Relaxed surfaces of InAg3Zn3 (I4mm)

Miller indices refer to the conventional cell with roughly a = 3.2 Å, c = 23.1 Å. A slab's termination, or an adsorbate's site, needn't be the most stable one. Unless it was free, the lattice is the bulk crystal's, which may come from another functional.

A (001) slab (3 Ag, 1 In and 3 Zn atoms), relaxed in r2SCAN with the first 3 atoms held:
7
Lattice="3.2756 0 0 0 3.2756 0 0 0 23.4764" pbc="T T F"
Ag 0 0 10.121
Zn 1.638 1.638 11.602
Ag 0 0 13.071
Ag 0 0 7.231
Zn 1.638 1.638 8.57
Zn 1.638 1.638 14.487
In 0 0 16.41

A (001) slab (3 Ag, 1 In and 3 Zn atoms), relaxed in r2SCAN with the first 3 atoms held:
7
Lattice="3.2756 0 0 0 3.2756 0 0 0 23.5341" pbc="T T F"
Zn 0 0 10.531
Ag 1.638 1.638 11.98
Zn 0 0 13.461
In 0 0 7.058
Ag 1.638 1.638 9.067
Ag 1.638 1.638 15.023
Zn 0 0 16.28

A (107) slab (18 Ag, 6 In and 18 Zn atoms), relaxed in r2SCAN with the first 14 atoms held:
42
Lattice="3.2756 0 0 -1.6378 15.8435 0 0 0 26.0916" pbc="T T F"
Zn 0 1.535 11.722
Ag 0 15.224 11.836
In 1.638 3.963 11.894
Zn 1.638 13.025 11.904
Zn 1.638 8.633 12.044
Ag 0 10.818 11.962
Ag 0 6.431 12.109
Zn 1.638 15.008 13.982
Ag 0 12.854 14.096
In 1.638 1.593 14.155
Ag 0 8.448 14.223
Zn 1.638 10.655 14.164
Zn 1.638 6.263 14.305
Ag 0 4.061 14.37
Ag 1.637 3.648 6.999
Zn -0.001 5.856 7.042
In 1.637 8.384 7.145
Zn -0.001 1.509 7.359
Zn 1.637 13.048 7.531
Ag -0.001 15.214 7.487
Ag 0 10.854 7.617
Zn -0.002 3.926 9.142
Ag 1.637 1.81 9.603
In 1.636 6.28 9.61
Zn 1.637 15.389 9.623
Ag 0 13.113 9.745
Zn 1.638 10.9 9.768
Ag 0 8.716 9.86
Ag 0 10.632 16.307
Zn 1.639 12.778 16.328
Ag 0 6.246 16.448
Zn 1.637 8.435 16.44
In 0.005 15.177 16.502
Zn 1.64 4.05 16.595
Ag 0.005 1.85 16.652
Zn 1.638 10.675 18.529
Ag 0 8.485 18.588
Ag 0.003 4.141 18.741
Zn 1.639 6.307 18.701
Zn 1.642 1.99 18.913
In 0.002 13.07 18.987
Ag 1.642 15.676 18.962
